Relaxed surfaces of NbCo5 (F-43m)

Miller indices refer to the conventional cell with roughly a = 6.6 Å. A slab's termination, or an adsorbate's site, needn't be the most stable one. Unless it was free, the lattice is the bulk crystal's, which may come from another functional.

A (111) slab (15 Co and 3 Nb atoms, net moment 22.1 μB), relaxed in r2SCAN with the first 9 atoms held:
18
Lattice="4.6687 0 0 -2.3343 4.0432 0 0 0 24.7893" pbc="T T F"
Co 2.334 1.348 6.548
Co 0 2.695 6.515
Nb 0 0 7.206
Co -1.159 2.026 8.51
Co 1.159 2.026 8.51
Co 0 4.034 8.51
Co 0 0 9.952
Co 2.334 1.348 10.42
Nb 0 2.695 10.905
Co 1.162 0.671 12.331
Co 3.506 0.671 12.331
Co 2.334 2.701 12.331
Co 0 2.695 13.705
Co 0 0 14.238
Nb 2.334 1.348 14.698
Co 0 1.377 16.119
Co -1.142 3.355 16.119
Co 1.142 3.355 16.119

A (111) slab with C added as an adsorbate (1 C, 45 Co and 9 Nb atoms, net moment 64.9 μB), relaxed in r2SCAN with the first 27 atoms held:
55
Lattice="0 8.0864 0 -7.003 4.0432 0 0 0 24.7893" pbc="T T F"
Co -2.334 1.348 6.548
Co -4.669 2.695 6.515
Co 0 2.695 6.515
Co -4.669 5.391 6.548
Co 0 5.391 6.548
Co -2.334 6.739 6.515
Nb 0 0 7.206
Nb -2.334 4.043 7.206
Nb -4.669 8.086 7.206
Co -3.509 2.026 8.51
Co -1.159 2.026 8.51
Co -4.669 4.034 8.51
Co 0 4.034 8.51
Co -5.844 6.069 8.51
Co -3.494 6.069 8.51
Co -1.175 6.069 8.51
Co -2.334 8.077 8.51
Co -5.828 10.112 8.51
Co 0 0 9.952
Co -2.334 4.043 9.952
Co -4.669 8.086 9.952
Co -2.334 1.348 10.42
Co -4.669 5.391 10.42
Co 0 5.391 10.42
Nb -4.669 2.695 10.905
Nb 0 2.695 10.905
Nb -2.334 6.739 10.905
Co -1.161 0.675 12.327
Co -2.334 2.705 12.328
Co -5.838 4.711 12.327
Co -3.494 4.713 12.328
Co -1.175 4.713 12.328
Co -4.665 6.744 12.327
Co -0.004 6.744 12.327
Co -5.834 8.754 12.327
Co -3.508 8.761 12.327
Co -6.992 6.732 13.723
Co -2.334 6.752 13.723
Co -4.68 10.775 13.723
Co 0 0 14.23
Co -2.334 4.043 14.238
Co -4.669 8.086 14.23
Nb -2.334 1.38 14.696
Nb -4.641 5.375 14.696
Nb -0.028 5.375 14.696
Co -3.568 3.331 16.138
Co -1.101 3.331 16.138
Co -6.955 5.406 16.116
Co -2.334 5.467 16.138
Co -5.825 7.363 16.116
Co -3.464 7.447 16.116
Co -1.204 7.447 16.116
Co -4.717 9.449 16.116
Co -5.847 11.406 16.116
C -2.334 4.043 17.209

A (111) slab with C added as an adsorbate (1 C, 45 Co and 9 Nb atoms, net moment 67.4 μB), relaxed in r2SCAN with the first 27 atoms held:
55
Lattice="0 8.0864 0 -7.003 4.0432 0 0 0 24.7893" pbc="T T F"
Co 0 1.377 6.164
Co -5.81 3.355 6.164
Co -3.527 3.355 6.164
Co -1.142 3.355 6.164
Co -2.334 5.421 6.164
Co -5.862 7.398 6.164
Co -3.476 7.398 6.164
Co -1.193 7.398 6.164
Co -4.669 9.464 6.164
Nb -2.334 1.348 7.588
Nb -4.669 5.391 7.588
Nb 0 5.391 7.588
Co 0 0 8.044
Co -2.334 4.043 8.044
Co -4.669 8.086 8.044
Co -4.669 2.695 8.577
Co 0 2.695 8.577
Co -2.334 6.739 8.577
Co -1.16 0.67 9.952
Co -2.334 2.704 9.952
Co -5.843 4.713 9.952
Co -3.494 4.713 9.952
Co -1.174 4.713 9.952
Co -4.669 6.747 9.952
Co 0 6.747 9.952
Co -5.829 8.756 9.952
Co -3.509 8.756 9.952
Nb -6.992 6.739 11.364
Nb -2.346 6.728 11.365
Nb -4.685 10.79 11.355
Co -4.693 5.386 11.893
Co -0.012 5.399 11.872
Co -2.348 9.402 11.858
Co -2.34 4.049 12.336
Co -4.658 8.087 12.363
Co -0.013 8.09 12.361
Co -3.496 2.028 13.728
Co -1.136 2.016 13.698
Co -6.99 8.07 13.744
Co -4.677 4.02 13.801
Co -5.856 6.062 13.833
Co -3.499 6.084 13.764
Co -1.178 6.081 13.782
Co -2.32 8.085 13.819
Co -5.815 10.101 13.763
Nb -2.311 3.989 15.05
Nb -4.649 8.117 15.114
Nb -0.021 8.063 15.21
Co -6.995 9.412 15.726
Co -2.376 1.477 15.816
Co -0.07 2.795 15.838
Co -4.605 5.398 15.751
Co -2.403 6.582 15.796
Co -4.672 10.721 15.78
C -0.732 1.293 16.576

A (111) slab with O added as an adsorbate (45 Co, 9 Nb and 1 O atoms, net moment 67.5 μB), relaxed in r2SCAN with the first 27 atoms held:
55
Lattice="0 8.0864 0 -7.003 4.0432 0 0 0 24.7893" pbc="T T F"
Co 0 1.377 6.164
Co -5.81 3.355 6.164
Co -3.527 3.355 6.164
Co -1.142 3.355 6.164
Co -2.334 5.421 6.164
Co -5.862 7.398 6.164
Co -3.476 7.398 6.164
Co -1.193 7.398 6.164
Co -4.669 9.464 6.164
Nb -2.334 1.348 7.588
Nb -4.669 5.391 7.588
Nb 0 5.391 7.588
Co 0 0 8.044
Co -2.334 4.043 8.044
Co -4.669 8.086 8.044
Co -4.669 2.695 8.577
Co 0 2.695 8.577
Co -2.334 6.739 8.577
Co -1.16 0.67 9.952
Co -2.334 2.704 9.952
Co -5.843 4.713 9.952
Co -3.494 4.713 9.952
Co -1.174 4.713 9.952
Co -4.669 6.747 9.952
Co 0 6.747 9.952
Co -5.829 8.756 9.952
Co -3.509 8.756 9.952
Nb -4.669 2.703 11.362
Nb -0.01 2.704 11.369
Nb -2.331 6.738 11.362
Co -2.3 1.349 11.869
Co -4.656 5.362 11.869
Co -6.993 9.438 11.873
Co -6.996 4.048 12.341
Co -4.669 8.09 12.33
Co -2.338 4.055 12.36
Co -3.512 2.055 13.704
Co -5.877 6.06 13.695
Co -0.008 4.037 13.777
Co -3.519 6.085 13.773
Co -1.187 6.078 13.759
Co -2.321 8.085 13.777
Co -5.845 10.163 13.775
Co -1.165 2.033 13.85
Co -4.683 4.053 13.853
Nb -4.701 8.08 15.036
Nb -2.335 4.066 15.096
Nb -6.971 4.139 15.278
Co -0.018 5.428 15.715
Co -2.312 6.738 15.739
Co -2.485 9.439 15.733
Co -4.602 10.661 15.77
Co -4.645 5.52 15.865
Co -6.905 6.86 15.898
O -6.348 5.219 16.736

A (111) slab (45 Co and 9 Nb atoms, net moment 66.3 μB), relaxed in r2SCAN with the first 27 atoms held:
54
Lattice="0 8.0864 0 -7.003 4.0432 0 0 0 24.7893" pbc="T T F"
Co 0 1.377 6.164
Co -5.81 3.355 6.164
Co -3.527 3.355 6.164
Co -1.142 3.355 6.164
Co -2.334 5.421 6.164
Co -5.862 7.398 6.164
Co -3.476 7.398 6.164
Co -1.193 7.398 6.164
Co -4.669 9.464 6.164
Nb -2.334 1.348 7.588
Nb -4.669 5.391 7.588
Nb 0 5.391 7.588
Co 0 0 8.044
Co -2.334 4.043 8.044
Co -4.669 8.086 8.044
Co -4.669 2.695 8.577
Co 0 2.695 8.577
Co -2.334 6.739 8.577
Co -1.16 0.67 9.952
Co -2.334 2.704 9.952
Co -5.843 4.713 9.952
Co -3.494 4.713 9.952
Co -1.174 4.713 9.952
Co -4.669 6.747 9.952
Co 0 6.747 9.952
Co -5.829 8.756 9.952
Co -3.509 8.756 9.952
Nb -4.666 2.694 11.365
Nb -0.002 2.695 11.365
Nb -2.333 6.741 11.365
Co -2.335 1.347 11.87
Co -4.668 5.391 11.863
Co 0 5.392 11.864
Co 0 0 12.34
Co -2.334 4.043 12.341
Co -4.667 8.087 12.34
Co -3.509 2.026 13.783
Co -1.158 2.028 13.779
Co -4.666 4.033 13.765
Co -0.003 4.034 13.767
Co -5.846 6.067 13.765
Co -3.495 6.073 13.767
Co -1.173 6.074 13.769
Co -2.333 8.077 13.782
Co -5.825 10.11 13.769
Nb -6.992 4.042 15.077
Nb -2.335 4.057 15.076
Nb -4.681 8.078 15.076
Co -2.331 1.348 15.734
Co -4.671 5.39 15.732
Co 0 5.392 15.732
Co -4.674 2.699 15.767
Co -6.994 6.747 15.77
Co -2.337 6.731 15.767
